Relaxed point defects in ZnBe3O4 (I-42m)

Each is one defect in a periodic cell, named by the atoms that it adds and removes. Nearby atoms may have rearranged, and its site needn't be the most stable one. Unless it was free, the lattice is the bulk crystal's, which may come from another functional.

One interstitial Na atom (Be30NaO40Zn10), relaxed in r2SCAN with the lattice free:
81
Lattice="-0.0005 4.0107 7.8648 -8.0917 -0.0292 -7.8492 -20.3279 -4.2052 -7.7636" pbc="T T T"
Be -26.385 -4.205 -13.685
O -23.462 -3.346 -12.789
Zn -22.339 -2.226 -11.693
O -21.199 -3.329 -10.602
Be -20.284 -2.149 -9.76
Be -16.232 -2.108 -9.806
Be -24.36 -2.21 -9.741
O -13.348 -1.255 -8.95
O -21.452 -1.132 -9.035
O -19.079 -3.04 -8.934
O -17.319 -1.221 -8.914
O -23.208 -3.097 -8.806
O -25.476 -1.352 -8.836
Be -22.196 -1.971 -7.962
Be -18.209 -2.125 -7.833
O -20.973 -2.58 -7.118
O -18.995 -1.158 -6.757
O -17.363 -3.064 -6.736
O -23.224 -1.382 -6.707
O -15.104 -1.26 -6.745
O -11.197 -1.34 -6.715
Be -20.16 -2.053 -5.904
Be -16.241 -2.171 -5.838
Be -22.334 -0.236 -5.813
Be -18.204 -0.12 -5.831
Be -14.225 -0.144 -5.84
Be -10.578 -0.769 -5.281
O -9.006 -0.889 -5.07
O -15.337 0.779 -4.982
O -7.169 0.894 -5.044
O -21.213 -1.102 -4.918
O -17.105 -1.046 -4.94
O -13.143 -1.047 -4.927
O -19.434 0.618 -4.922
O -11.324 0.716 -4.906
Be -8.122 -0.011 -3.965
Zn -10.124 1.929 -3.957
Zn -18.266 -2.168 -3.869
Be -16.229 -0.146 -3.892
Be -20.32 -0.232 -3.825
Be -12.251 -0.132 -3.821
Zn -18.329 1.765 -3.756
O -7.242 -0.933 -2.881
O -13.117 0.833 -2.855
O -4.938 0.85 -2.85
O -15.38 -1.046 -2.806
O -17.108 0.718 -2.793
O -9.003 0.846 -2.834
O -19.419 -1.104 -2.741
O -11.326 -0.963 -2.717
Be -14.257 -0.055 -1.992
Be -6.121 -0.058 -1.99
Be -12.174 1.909 -1.967
Be -18.25 -0.19 -1.89
Be -10.141 -0.069 -1.93
Be -8.096 1.95 -1.941
O -11.042 1.053 -1.053
O -6.971 1.058 -1.057
O -15.144 1.001 -1.043
O -9.238 2.865 -0.987
Zn -4.171 -0.093 -0.095
Zn -20.202 -0.159 0.025
Zn -16.233 -0.171 0.049
Zn -12.154 -0.138 0.007
Zn -8.112 -0.068 0.03
Be -14.238 1.85 0.035
Be -10.162 1.898 0.044
Be -6.068 1.958 0.005
Na -2.21 0.594 1.109
O -13.372 0.91 1.109
O -5.185 1.037 1.09
O -9.237 1.062 1.115
O -6.945 2.854 1.075
Be -12.29 1.761 2.043
Be -8.126 1.964 1.966
Be -4.129 1.972 1.976
O -4.94 3.096 2.844
Zn -6.119 1.981 3.886
Be -4.034 3.982 3.932
O -3.152 3.085 5.013
Be -2.008 3.984 5.913
